Relaxed structures from a DFT study of the etch step (*O)3SiBr + HF(g) → (*O)2SiBrF + *OH (HF breaking the Si-O back bond) on α-cristobalite SiO2(101) with 4.9 single silanols per nm²

They can include metastable forms, forms that only their symmetry keeps from distorting, and reference structures, such as a clean host or a free molecule. Many lattices were held, and may come from another functional. Learned potentials proposed many of the starting structures, and made any amorphous part.

A slab (1 Br, 1 F, 16 H, 63 O and 32 Si atoms), relaxed in r2SCAN+rVV10 with the first 40 atoms held:
113
Lattice="12.8567 0 0 -2.0524 12.6918 0 0 0 22.5" pbc="T T F"
H 7.08 2.814 6
H 3.353 5.987 6
H -0.375 9.16 6
H 8.755 12.333 6
H 1.73 0.184 6.474
H 10.859 3.357 6.474
H 7.132 6.53 6.474
H 3.405 9.703 6.474
O 5.86 1.102 7.332
O 2.133 4.275 7.332
O 11.262 7.448 7.332
O 7.535 10.621 7.332
Si 6.589 2.542 7.355
Si 2.862 5.715 7.355
Si -0.866 8.888 7.355
Si 8.264 12.061 7.355
Si 2.254 0.295 7.843
O 9.267 0.518 7.774
Si 11.383 3.467 7.843
O 5.539 3.691 7.774
Si 7.656 6.64 7.843
O 1.812 6.864 7.774
Si 3.929 9.813 7.843
O 10.941 10.037 7.774
O 0 2.816 7.898
O 9.129 5.989 7.898
O 5.402 9.162 7.898
O 1.675 12.335 7.898
Si 5.232 0.017 8.345
O 2.383 1.84 8.29
Si 1.505 3.19 8.345
O 11.512 5.013 8.29
Si 10.634 6.363 8.345
O 7.785 8.186 8.29
Si 6.907 9.536 8.345
O 4.058 11.358 8.29
O 7.806 2.577 8.414
O 4.078 5.75 8.414
O 0.351 8.923 8.414
O 9.481 12.096 8.414
Si 9.106 1.722 8.844
Si 5.374 4.89 8.849
O 10.408 2.675 8.869
O 6.68 5.843 8.866
Si 1.652 8.066 8.852
O 2.954 9.024 8.864
Si 10.779 11.237 8.853
O -0.773 12.191 8.866
O 5.279 0.656 9.827
O 1.521 3.837 9.822
O 10.682 6.99 9.83
O 6.923 10.168 9.833
O 8.919 1.136 10.344
O 5.148 4.286 10.328
O 10.566 10.666 10.348
O 1.474 7.499 10.352
O 1.805 11.67 11.241
Si 4.62 0.401 11.271
O 0.131 2.163 11.271
Si 0.894 3.593 11.286
O 9.208 5.385 11.285
Si 10.049 6.768 11.294
O 5.55 8.521 11.344
Si 6.336 9.929 11.314
O 3.602 1.595 11.626
O -0.13 4.785 11.648
O 9.055 7.995 11.62
O 5.345 11.169 11.672
Si 9.467 1.393 11.839
Si 5.692 4.474 11.841
Si 1.997 7.692 11.875
Si -1.745 10.86 11.863
O 7.164 3.815 11.972
O -0.271 10.222 12.003
O 10.907 0.726 12.079
O 3.465 7.055 12.065
O 9.582 2.951 12.22
O 5.848 6.039 12.204
O -1.611 12.424 12.244
Si 8.668 4.288 12.336
O 2.127 9.258 12.271
Si 1.254 10.611 12.344
O 5.797 0.422 12.396
Si 12.455 1.102 12.379
O 2.087 3.618 12.375
O 11.207 6.752 12.418
Si 5.003 7.406 12.4
O 7.526 9.986 12.401
Si 3.381 2.735 12.763
O 4.679 3.701 12.837
Si -0.305 5.923 12.801
O 0.95 6.937 12.837
Si 8.828 9.102 12.78
Si 5.096 12.322 12.762
O 8.385 0.691 12.861
O 10.107 10.09 12.867
O 8.807 4.946 13.816
O 1.375 11.31 13.811
O -0.281 1.743 13.863
O 5.135 7.955 13.915
H 0.609 1.869 14.22
O 3.018 2.032 14.183
O 8.47 8.391 14.195
H 8.217 1.75 14.258
O -0.407 5.278 14.277
H 6.022 8.119 14.259
H 3.38 1.156 14.354
H 11.882 4.512 14.397
H 8.899 7.552 14.398
H 2.092 11.003 14.378
H 8.574 4.33 14.525
Br 4.865 11.476 14.777
F 8.106 2.424 14.908

A slab (1 Br, 1 F, 16 H, 63 O and 32 Si atoms), relaxed in r2SCAN+rVV10 with the first 40 atoms held:
113
Lattice="12.8567 0 0 -2.0524 12.6918 0 0 0 22.5" pbc="T T F"
H 7.08 2.814 6
H 3.353 5.987 6
H -0.375 9.16 6
H 8.755 12.333 6
H 1.73 0.184 6.474
H 10.859 3.357 6.474
H 7.132 6.53 6.474
H 3.405 9.703 6.474
O 5.86 1.102 7.332
O 2.133 4.275 7.332
O 11.262 7.448 7.332
O 7.535 10.621 7.332
Si 6.589 2.542 7.355
Si 2.862 5.715 7.355
Si -0.866 8.888 7.355
Si 8.264 12.061 7.355
Si 2.254 0.295 7.843
O 9.267 0.518 7.774
Si 11.383 3.467 7.843
O 5.539 3.691 7.774
Si 7.656 6.64 7.843
O 1.812 6.864 7.774
Si 3.929 9.813 7.843
O 10.941 10.037 7.774
O 0 2.816 7.898
O 9.129 5.989 7.898
O 5.402 9.162 7.898
O 1.675 12.335 7.898
Si 5.232 0.017 8.345
O 2.383 1.84 8.29
Si 1.505 3.19 8.345
O 11.512 5.013 8.29
Si 10.634 6.363 8.345
O 7.785 8.186 8.29
Si 6.907 9.536 8.345
O 4.058 11.358 8.29
O 7.806 2.577 8.414
O 4.078 5.75 8.414
O 0.351 8.923 8.414
O 9.481 12.096 8.414
Si 9.107 1.724 8.829
Si 5.379 4.888 8.845
Si 10.776 11.235 8.849
O 10.41 2.676 8.871
O 6.678 5.849 8.861
Si 1.651 8.062 8.854
O 2.952 9.022 8.865
O -0.775 12.189 8.867
O 5.274 0.645 9.833
O 1.554 3.857 9.813
O 10.695 7.041 9.805
O 6.848 10.162 9.848
O 8.945 1.128 10.331
O 5.236 4.221 10.307
O 1.48 7.454 10.34
O 10.516 10.66 10.333
O 0.245 2.136 11.249
O 9.261 5.382 11.196
Si 4.64 0.41 11.299
Si 0.953 3.592 11.28
Si 10.052 6.796 11.255
O 1.812 11.685 11.289
Si 6.342 10.076 11.391
O 3.646 1.645 11.634
O -0.115 4.746 11.647
O 9.036 7.985 11.623
O 5.505 8.702 11.58
Si 9.595 1.426 11.758
Si 5.769 4.527 11.806
O -0.256 10.146 11.845
Si -1.717 10.808 11.82
O 5.515 11.408 11.801
Si 2.014 7.659 11.861
O 11.015 0.744 12.012
O 5.906 6.119 11.98
O 7.243 3.902 12.083
O 3.488 7.04 12.059
O 9.678 2.976 12.155
O 2.113 9.225 12.222
O -1.538 12.368 12.214
Si 12.572 1.064 12.343
Si 8.779 4.324 12.318
Si 1.227 10.57 12.317
O 5.781 0.442 12.44
O 2.131 3.656 12.384
O 11.224 6.782 12.367
Si 5.021 7.405 12.429
O 7.629 10.078 12.371
Si 3.457 2.803 12.755
O 4.738 3.794 12.816
Si -0.323 5.918 12.752
O 0.977 6.87 12.83
Si 8.853 9.117 12.772
O 8.535 0.739 12.87
O 10.183 10.035 12.867
Si 4.962 12.306 13.091
H 8.522 1.213 13.721
O -0.142 1.688 13.836
O 9.013 4.932 13.807
O 1.166 11.17 13.822
O 5.169 7.557 14.03
H 9.933 4.95 14.116
H 0.738 1.632 14.234
O 3.113 2.161 14.21
O -0.727 5.265 14.191
O 8.458 8.426 14.188
H 1.966 11.024 14.348
H 8.838 7.565 14.392
H 5.971 7.967 14.37
Br 4.344 10.5 14.352
F 7.069 0.452 14.528
H -0.184 4.548 14.532
H 3.73 1.521 14.578

A slab (1 Br, 1 F, 16 H, 63 O and 32 Si atoms), relaxed in r2SCAN+rVV10 with the first 40 atoms held:
113
Lattice="12.8567 0 0 -2.0524 12.6918 0 0 0 22.5" pbc="T T F"
H 7.08 2.814 6
H 3.353 5.987 6
H -0.375 9.16 6
H 8.755 12.333 6
H 1.73 0.184 6.474
H 10.859 3.357 6.474
H 7.132 6.53 6.474
H 3.405 9.703 6.474
O 5.86 1.102 7.332
O 2.133 4.275 7.332
O 11.262 7.448 7.332
O 7.535 10.621 7.332
Si 6.589 2.542 7.355
Si 2.862 5.715 7.355
Si -0.866 8.888 7.355
Si 8.264 12.061 7.355
Si 2.254 0.295 7.843
O 9.267 0.518 7.774
Si 11.383 3.467 7.843
O 5.539 3.691 7.774
Si 7.656 6.64 7.843
O 1.812 6.864 7.774
Si 3.929 9.813 7.843
O 10.941 10.037 7.774
O 0 2.816 7.898
O 9.129 5.989 7.898
O 5.402 9.162 7.898
O 1.675 12.335 7.898
Si 5.232 0.017 8.345
O 2.383 1.84 8.29
Si 1.505 3.19 8.345
O 11.512 5.013 8.29
Si 10.634 6.363 8.345
O 7.785 8.186 8.29
Si 6.907 9.536 8.345
O 4.058 11.358 8.29
O 7.806 2.577 8.414
O 4.078 5.75 8.414
O 0.351 8.923 8.414
O 9.481 12.096 8.414
O 10.413 2.664 8.845
Si 10.77 11.241 8.848
Si 9.106 1.716 8.858
Si 5.373 4.887 8.855
O 6.677 5.841 8.861
Si 1.651 8.064 8.861
O 2.957 9.02 8.868
O -0.77 12.179 8.867
O 1.605 3.892 9.789
O 10.734 7.051 9.797
O 6.831 10.149 9.848
O 5.293 0.562 9.873
O 5.162 4.267 10.335
O 10.443 10.725 10.342
O 8.975 1.175 10.382
O 1.475 7.517 10.377
O 1.658 11.538 11.126
O 0.278 2.172 11.188
O 8.969 5.716 11.183
Si 10.029 6.924 11.231
O 5.7 8.186 11.208
Si 4.572 0.21 11.269
Si 1.011 3.609 11.25
Si 6.235 9.709 11.279
O 9.204 8.263 11.545
O 3.585 1.426 11.633
O -0.045 4.765 11.62
O 9.849 3.343 11.656
Si 9.602 1.744 11.779
O 4.97 10.631 11.75
O 7.266 3.869 11.917
Si 5.733 4.347 11.852
Si 1.932 7.7 11.925
O -0.479 10.127 11.924
Si 10.977 10.925 11.851
O 10.981 0.963 12.106
Si 8.757 4.438 12.154
O 3.43 7.157 12.156
O -1.595 12.47 12.216
Si 12.554 1.197 12.346
O 2.223 3.61 12.327
Si 1.016 10.588 12.281
O 5.699 5.858 12.387
O 11.167 6.724 12.365
Si 5.016 7.305 12.403
O 1.92 9.257 12.375
O 7.375 9.939 12.396
O 5.666 0.017 12.486
Si 3.425 2.601 12.734
Si -0.366 5.876 12.747
O 4.811 3.421 12.812
Si 8.766 9.216 12.769
O 0.902 6.874 12.865
O 9.927 10.33 12.929
O 8.58 1.643 13.014
Si 4.568 11.527 13.017
H 8.599 0.88 13.594
O 8.988 4.883 13.702
O 0.975 11.453 13.668
F 5.911 12.014 13.708
O -0.038 1.889 13.799
O 5.295 8.011 13.831
H 9.898 4.826 14.028
H 0.881 1.858 14.115
O 2.965 1.908 14.139
O -0.749 5.141 14.149
H 6.213 8.04 14.137
O 8.443 8.382 14.126
H 3.122 0.953 14.183
H -0.383 4.259 14.296
H 8.971 7.606 14.344
H 1.616 11.17 14.338
Br 3.732 10.536 14.806

A slab (1 Br, 1 F, 16 H, 63 O and 32 Si atoms), relaxed in r2SCAN+rVV10 with the first 40 atoms held:
113
Lattice="12.8567 0 0 -2.0524 12.6918 0 0 0 22.5" pbc="T T F"
H 7.08 2.814 6
H 3.353 5.987 6
H -0.375 9.16 6
H 8.755 12.333 6
H 1.73 0.184 6.474
H 10.859 3.357 6.474
H 7.132 6.53 6.474
H 3.405 9.703 6.474
O 5.86 1.102 7.332
O 2.133 4.275 7.332
O 11.262 7.448 7.332
O 7.535 10.621 7.332
Si 6.589 2.542 7.355
Si 2.862 5.715 7.355
Si -0.866 8.888 7.355
Si 8.264 12.061 7.355
Si 2.254 0.295 7.843
O 9.267 0.518 7.774
Si 11.383 3.467 7.843
O 5.539 3.691 7.774
Si 7.656 6.64 7.843
O 1.812 6.864 7.774
Si 3.929 9.813 7.843
O 10.941 10.037 7.774
O 0 2.816 7.898
O 9.129 5.989 7.898
O 5.402 9.162 7.898
O 1.675 12.335 7.898
Si 5.232 0.017 8.345
O 2.383 1.84 8.29
Si 1.505 3.19 8.345
O 11.512 5.013 8.29
Si 10.634 6.363 8.345
O 7.785 8.186 8.29
Si 6.907 9.536 8.345
O 4.058 11.358 8.29
O 7.806 2.577 8.414
O 4.078 5.75 8.414
O 0.351 8.923 8.414
O 9.481 12.096 8.414
Si 9.11 1.723 8.846
Si 1.646 8.062 8.849
O 10.409 2.68 8.864
Si 5.379 4.893 8.854
O 6.679 5.851 8.865
O 2.953 9.017 8.868
Si 10.779 11.237 8.854
O -0.773 12.191 8.866
O 5.255 0.623 9.843
O 1.542 3.842 9.818
O 10.672 7.025 9.813
O 6.892 10.164 9.836
O 8.947 1.15 10.345
O 1.425 7.447 10.324
O 10.561 10.669 10.349
O 5.203 4.322 10.357
O 0.15 2.139 11.23
O 9.18 5.383 11.197
Si 9.992 6.783 11.249
Si 4.609 0.412 11.305
Si 0.887 3.58 11.264
Si 6.279 9.963 11.313
O 1.749 11.707 11.343
O 5.463 8.564 11.358
O 3.615 1.646 11.621
O -0.164 4.759 11.601
O 8.987 7.996 11.586
O 5.292 11.196 11.676
Si 9.465 1.415 11.857
Si 5.694 4.537 11.889
Si 1.917 7.65 11.851
Si 11.089 10.848 11.873
O 3.39 7.011 12.05
O -0.303 10.199 12.03
O 10.919 0.775 12.117
O 7.168 3.928 12.131
O 9.589 2.986 12.197
O 2.076 9.216 12.193
Si 8.713 4.334 12.347
O 5.806 6.109 12.258
O -1.627 12.409 12.268
O 5.786 0.457 12.424
Si 12.475 1.111 12.373
O 2.051 3.631 12.388
O 11.148 6.766 12.379
Si 4.903 7.438 12.377
O 7.468 9.983 12.402
Si 1.227 10.578 12.388
Si -0.398 5.89 12.741
O 8.392 0.694 12.826
Si 3.371 2.773 12.76
O 0.881 6.879 12.824
Si 8.773 9.095 12.761
Si 5.099 12.364 12.78
O 4.648 3.764 12.85
O 10.054 10.077 12.85
O -0.157 1.804 13.831
O 8.947 5.017 13.807
O 4.933 8.023 13.913
O 1.427 11.145 13.89
H 9.854 4.974 14.148
H 0.743 1.748 14.186
O 3.004 2.074 14.183
O -0.766 5.175 14.157
O 8.424 8.358 14.165
H -0.377 4.31 14.335
H 8.734 7.453 14.288
H 5.788 8.294 14.274
H 3.518 1.309 14.466
H 1.878 10.53 14.493
H 3.601 8.653 14.685
Br 4.929 11.515 14.795
F 2.8 8.955 15.102

A slab (1 Br, 1 F, 16 H, 63 O and 32 Si atoms), relaxed in r2SCAN+rVV10 with the first 40 atoms held:
113
Lattice="12.8567 0 0 -2.0524 12.6918 0 0 0 22.5" pbc="T T F"
H 7.08 2.814 6
H 3.353 5.987 6
H -0.375 9.16 6
H 8.755 12.333 6
H 1.73 0.184 6.474
H 10.859 3.357 6.474
H 7.132 6.53 6.474
H 3.405 9.703 6.474
O 5.86 1.102 7.332
O 2.133 4.275 7.332
O 11.262 7.448 7.332
O 7.535 10.621 7.332
Si 6.589 2.542 7.355
Si 2.862 5.715 7.355
Si -0.866 8.888 7.355
Si 8.264 12.061 7.355
Si 2.254 0.295 7.843
O 9.267 0.518 7.774
Si 11.383 3.467 7.843
O 5.539 3.691 7.774
Si 7.656 6.64 7.843
O 1.812 6.864 7.774
Si 3.929 9.813 7.843
O 10.941 10.037 7.774
O 0 2.816 7.898
O 9.129 5.989 7.898
O 5.402 9.162 7.898
O 1.675 12.335 7.898
Si 5.232 0.017 8.345
O 2.383 1.84 8.29
Si 1.505 3.19 8.345
O 11.512 5.013 8.29
Si 10.634 6.363 8.345
O 7.785 8.186 8.29
Si 6.907 9.536 8.345
O 4.058 11.358 8.29
O 7.806 2.577 8.414
O 4.078 5.75 8.414
O 0.351 8.923 8.414
O 9.481 12.096 8.414
Si 9.106 1.722 8.845
Si 5.373 4.89 8.849
O 10.409 2.675 8.868
O 6.68 5.843 8.866
Si 1.652 8.066 8.853
O 2.954 9.023 8.864
Si 10.779 11.237 8.854
O -0.772 12.19 8.866
O 5.278 0.653 9.828
O 1.531 3.838 9.82
O 10.683 6.987 9.831
O 6.92 10.163 9.835
O 5.137 4.285 10.324
O 8.92 1.148 10.351
O 1.47 7.5 10.352
O 10.562 10.676 10.353
O 0.127 2.149 11.24
O 1.806 11.657 11.238
Si 4.615 0.392 11.27
Si 0.89 3.581 11.275
O 9.195 5.38 11.274
Si 10.044 6.759 11.292
O 5.535 8.518 11.345
Si 6.329 9.922 11.315
O 3.592 1.582 11.621
O -0.14 4.767 11.633
O 9.052 7.99 11.615
O 5.341 11.166 11.671
Si 5.677 4.471 11.838
Si 9.455 1.406 11.852
Si 1.98 7.685 11.881
Si -1.758 10.864 11.871
O 7.149 3.813 11.964
O -0.283 10.232 12.013
O 10.898 0.748 12.1
O 3.45 7.052 12.074
O 9.563 2.962 12.247
O 5.832 6.034 12.203
Si 8.646 4.299 12.339
O 2.106 9.249 12.285
Si 1.245 10.61 12.348
O -1.63 12.426 12.267
O 5.788 0.416 12.398
Si 12.451 1.115 12.373
O 2.07 3.598 12.378
O 11.199 6.735 12.419
Si 4.99 7.402 12.402
O 7.517 9.972 12.405
Si 3.371 2.721 12.759
O 4.662 3.695 12.832
Si -0.317 5.895 12.794
O 0.93 6.921 12.832
Si 8.821 9.09 12.781
Si 5.088 12.318 12.763
O 8.372 0.691 12.863
O 10.093 10.086 12.869
O -0.251 1.802 13.838
O 8.759 4.993 13.803
O 1.371 11.319 13.812
O 5.127 7.951 13.917
H 0.645 1.855 14.2
O 3.016 2.011 14.178
O 8.473 8.365 14.19
H 3.366 1.126 14.335
H 8.16 1.778 14.252
H 12.124 4.302 14.303
O -0.438 5.217 14.254
H 6.015 8.111 14.259
H 8.86 7.496 14.354
H 2.106 11.032 14.367
H 8.548 4.393 14.532
Br 4.853 11.463 14.774
F 8.016 2.457 14.888

A slab (1 Br, 1 F, 16 H, 63 O and 32 Si atoms), relaxed in r2SCAN+rVV10 with the first 40 atoms held:
113
Lattice="12.8567 0 0 -2.0524 12.6918 0 0 0 22.5" pbc="T T F"
H 7.08 2.814 6
H 3.353 5.987 6
H -0.375 9.16 6
H 8.755 12.333 6
H 1.73 0.184 6.474
H 10.859 3.357 6.474
H 7.132 6.53 6.474
H 3.405 9.703 6.474
O 5.86 1.102 7.332
O 2.133 4.275 7.332
O 11.262 7.448 7.332
O 7.535 10.621 7.332
Si 6.589 2.542 7.355
Si 2.862 5.715 7.355
Si -0.866 8.888 7.355
Si 8.264 12.061 7.355
Si 2.254 0.295 7.843
O 9.267 0.518 7.774
Si 11.383 3.467 7.843
O 5.539 3.691 7.774
Si 7.656 6.64 7.843
O 1.812 6.864 7.774
Si 3.929 9.813 7.843
O 10.941 10.037 7.774
O 0 2.816 7.898
O 9.129 5.989 7.898
O 5.402 9.162 7.898
O 1.675 12.335 7.898
Si 5.232 0.017 8.345
O 2.383 1.84 8.29
Si 1.505 3.19 8.345
O 11.512 5.013 8.29
Si 10.634 6.363 8.345
O 7.785 8.186 8.29
Si 6.907 9.536 8.345
O 4.058 11.358 8.29
O 7.806 2.577 8.414
O 4.078 5.75 8.414
O 0.351 8.923 8.414
O 9.481 12.096 8.414
Si 9.109 1.721 8.849
Si 5.376 4.893 8.848
Si 10.78 11.238 8.85
O 10.409 2.678 8.866
O 6.68 5.847 8.868
Si 1.648 8.064 8.853
O 2.953 9.019 8.866
O -0.772 12.192 8.865
O 5.246 0.642 9.836
O 1.551 3.852 9.811
O 10.654 7.013 9.821
O 6.924 10.159 9.836
O 8.943 1.139 10.349
O 5.182 4.3 10.343
O 1.44 7.484 10.346
O 10.571 10.665 10.342
O 0.168 2.143 11.221
Si 4.624 0.386 11.301
Si 0.91 3.58 11.26
O 9.233 5.363 11.265
Si 10.023 6.778 11.287
O 5.483 8.531 11.319
Si 6.317 9.918 11.308
O 1.839 11.642 11.319
O -0.132 4.754 11.618
O 9.015 7.983 11.649
O 3.605 1.584 11.671
O 5.315 11.147 11.665
Si 9.488 1.377 11.858
Si 5.727 4.506 11.85
Si 1.965 7.645 11.87
Si -1.736 10.853 11.854
O 3.438 7.003 12.022
O -0.273 10.19 11.995
O 10.95 0.743 12.082
O 7.191 3.869 12.063
O 9.605 2.942 12.214
O 5.827 6.062 12.248
O -1.574 12.417 12.234
O 2.112 9.202 12.285
O 5.828 0.444 12.393
Si 12.501 1.099 12.353
O 2.099 3.621 12.359
Si 8.724 4.29 12.369
O 11.213 6.775 12.38
Si 4.959 7.417 12.379
O 7.485 9.935 12.414
Si 1.243 10.565 12.386
Si 5.122 12.327 12.745
O 8.438 0.619 12.839
Si 3.387 2.749 12.777
Si -0.352 5.886 12.762
O 0.942 6.856 12.841
Si 8.828 9.109 12.811
O 10.09 10.114 12.846
O 4.731 3.682 12.853
O -0.15 1.786 13.816
O 8.82 4.901 13.862
O 5.187 7.93 13.9
O 1.283 11.18 13.884
H 4.943 8.833 14.139
H 0.717 1.666 14.229
O 3.042 2.155 14.242
H 5.706 2.857 14.202
H 9.697 5.078 14.228
O -0.704 5.175 14.179
H -0.382 4.277 14.321
O 8.701 8.468 14.284
H 2.133 11.221 14.337
H 7.942 7.904 14.466
Br 4.82 11.402 14.744
H 3.782 1.851 14.783
F 5.808 2.222 14.885

A slab (1 Br, 1 F, 16 H, 63 O and 32 Si atoms), relaxed in r2SCAN+rVV10 with the first 40 atoms held:
113
Lattice="12.8567 0 0 -2.0524 12.6918 0 0 0 22.5" pbc="T T F"
H 7.08 2.814 6
H 3.353 5.987 6
H -0.375 9.16 6
H 8.755 12.333 6
H 1.73 0.184 6.474
H 10.859 3.357 6.474
H 7.132 6.53 6.474
H 3.405 9.703 6.474
O 5.86 1.102 7.332
O 2.133 4.275 7.332
O 11.262 7.448 7.332
O 7.535 10.621 7.332
Si 6.589 2.542 7.355
Si 2.862 5.715 7.355
Si -0.866 8.888 7.355
Si 8.264 12.061 7.355
Si 2.254 0.295 7.843
O 9.267 0.518 7.774
Si 11.383 3.467 7.843
O 5.539 3.691 7.774
Si 7.656 6.64 7.843
O 1.812 6.864 7.774
Si 3.929 9.813 7.843
O 10.941 10.037 7.774
O 0 2.816 7.898
O 9.129 5.989 7.898
O 5.402 9.162 7.898
O 1.675 12.335 7.898
Si 5.232 0.017 8.345
O 2.383 1.84 8.29
Si 1.505 3.19 8.345
O 11.512 5.013 8.29
Si 10.634 6.363 8.345
O 7.785 8.186 8.29
Si 6.907 9.536 8.345
O 4.058 11.358 8.29
O 7.806 2.577 8.414
O 4.078 5.75 8.414
O 0.351 8.923 8.414
O 9.481 12.096 8.414
Si 9.111 1.723 8.847
Si 10.777 11.237 8.85
O 10.409 2.68 8.865
Si 5.378 4.891 8.853
O 6.679 5.849 8.864
Si 1.649 8.064 8.854
O 2.953 9.021 8.867
O -0.772 12.188 8.868
O 5.239 0.627 9.846
O 1.534 3.854 9.81
O 10.675 7.022 9.814
O 6.908 10.166 9.834
O 5.199 4.288 10.342
O 10.538 10.659 10.338
O 8.958 1.152 10.351
O 1.45 7.487 10.35
O 0.163 2.134 11.225
O 9.194 5.367 11.195
Si 9.998 6.771 11.25
Si 4.601 0.413 11.314
Si 0.887 3.583 11.256
O 5.467 8.546 11.324
Si 6.284 9.939 11.302
O 1.779 11.683 11.342
O -0.176 4.752 11.597
O 8.986 7.98 11.589
O 3.601 1.626 11.667
O 5.297 11.179 11.655
Si 9.48 1.41 11.864
Si 5.696 4.518 11.869
Si 1.939 7.66 11.886
Si 11.073 10.836 11.855
O -0.321 10.169 11.991
O 10.935 0.777 12.132
O 7.171 3.903 12.108
O 3.412 7.041 12.09
O 9.591 2.977 12.22
O 5.82 6.091 12.197
O -1.622 12.394 12.248
Si 8.708 4.324 12.343
O 2.044 9.218 12.305
O 5.796 0.449 12.421
Si 12.498 1.105 12.374
O 2.06 3.652 12.361
O 11.154 6.763 12.382
Si 4.946 7.436 12.397
O 7.466 9.968 12.402
Si 1.192 10.587 12.378
Si -0.393 5.882 12.74
Si 5.11 12.352 12.743
O 8.41 0.665 12.827
Si 3.36 2.787 12.784
O 4.659 3.752 12.846
O 0.891 6.861 12.83
Si 8.77 9.08 12.76
O 10.05 10.068 12.848
O -0.108 1.784 13.831
O 8.927 5.02 13.802
O 1.317 11.289 13.838
O 5.081 7.994 13.908
H 0.811 1.774 14.149
O 2.939 2.163 14.213
H 9.829 4.968 14.152
O -0.764 5.173 14.159
H 5.968 8.165 14.247
O 8.44 8.343 14.17
H 8.717 7.424 14.267
H -0.353 4.322 14.355
H 1.112 10.775 14.623
H 3.549 1.594 14.714
Br 4.912 11.455 14.762
H 5.211 0.073 15.324
F 4.598 0.664 15.728

A slab (1 Br, 1 F, 16 H, 63 O and 32 Si atoms), relaxed in r2SCAN+rVV10 with the first 40 atoms held:
113
Lattice="12.8567 0 0 -2.0524 12.6918 0 0 0 22.5" pbc="T T F"
H 7.08 2.814 6
H 3.353 5.987 6
H -0.375 9.16 6
H 8.755 12.333 6
H 1.73 0.184 6.474
H 10.859 3.357 6.474
H 7.132 6.53 6.474
H 3.405 9.703 6.474
O 5.86 1.102 7.332
O 2.133 4.275 7.332
O 11.262 7.448 7.332
O 7.535 10.621 7.332
Si 6.589 2.542 7.355
Si 2.862 5.715 7.355
Si -0.866 8.888 7.355
Si 8.264 12.061 7.355
Si 2.254 0.295 7.843
O 9.267 0.518 7.774
Si 11.383 3.467 7.843
O 5.539 3.691 7.774
Si 7.656 6.64 7.843
O 1.812 6.864 7.774
Si 3.929 9.813 7.843
O 10.941 10.037 7.774
O 0 2.816 7.898
O 9.129 5.989 7.898
O 5.402 9.162 7.898
O 1.675 12.335 7.898
Si 5.232 0.017 8.345
O 2.383 1.84 8.29
Si 1.505 3.19 8.345
O 11.512 5.013 8.29
Si 10.634 6.363 8.345
O 7.785 8.186 8.29
Si 6.907 9.536 8.345
O 4.058 11.358 8.29
O 7.806 2.577 8.414
O 4.078 5.75 8.414
O 0.351 8.923 8.414
O 9.481 12.096 8.414
Si 5.38 4.894 8.849
Si 9.106 1.72 8.851
O 10.408 2.672 8.868
O 6.679 5.85 8.861
Si 1.649 8.064 8.854
O 2.952 9.022 8.863
Si 10.778 11.237 8.852
O -0.772 12.19 8.864
O 1.522 3.851 9.814
O 10.653 7.038 9.809
O 6.965 10.152 9.826
O 5.264 0.614 9.855
O 5.206 4.299 10.338
O 1.449 7.49 10.349
O 10.562 10.668 10.345
O 8.904 1.128 10.354
H 5.387 11.977 10.748
O 0.031 2.226 11.228
Si 0.823 3.638 11.247
O 9.088 5.493 11.221
Si 9.945 6.867 11.244
Si 4.57 0.506 11.314
Si 6.232 10.015 11.26
O 5.411 8.628 11.356
O 5.203 11.267 11.377
O 1.733 11.792 11.412
O 3.548 1.743 11.539
O -0.193 4.858 11.547
O 8.974 8.115 11.557
Si 9.409 1.476 11.866
Si 5.667 4.582 11.866
Si 1.915 7.71 11.887
Si 11.05 10.911 11.871
O 9.564 3.066 12.081
O 3.38 7.087 12.128
O -0.342 10.274 12.08
O 10.847 0.821 12.162
O 7.13 3.955 12.158
O 5.791 6.159 12.162
O -1.676 12.486 12.205
Si 8.673 4.392 12.338
O 2.021 9.278 12.257
O 5.709 0.669 12.448
Si 12.41 1.17 12.369
O 1.966 3.665 12.39
O 11.101 6.834 12.378
Si 4.917 7.498 12.414
O 7.384 10.073 12.394
Si 1.193 10.653 12.427
Si 3.321 2.844 12.719
Si -0.436 5.959 12.714
Si 8.703 9.2 12.737
O 4.585 3.847 12.816
O 0.843 6.944 12.833
O 8.337 0.84 12.888
O 9.986 10.185 12.851
Si 6.9 0.485 13.496
O -0.185 1.831 13.835
O 8.944 4.999 13.821
O 5.061 8.021 13.936
O 1.377 11.272 13.917
O 3.003 2.139 14.148
H 9.865 4.978 14.126
O -0.806 5.211 14.115
O 8.359 8.444 14.134
F 4.862 11.736 14.127
H 0.717 1.754 14.177
H 5.941 8.267 14.248
H -0.372 4.371 14.306
H 8.751 7.579 14.298
H 3.733 1.733 14.629
H 1.493 10.661 14.648
Br 6.49 1.845 15.182
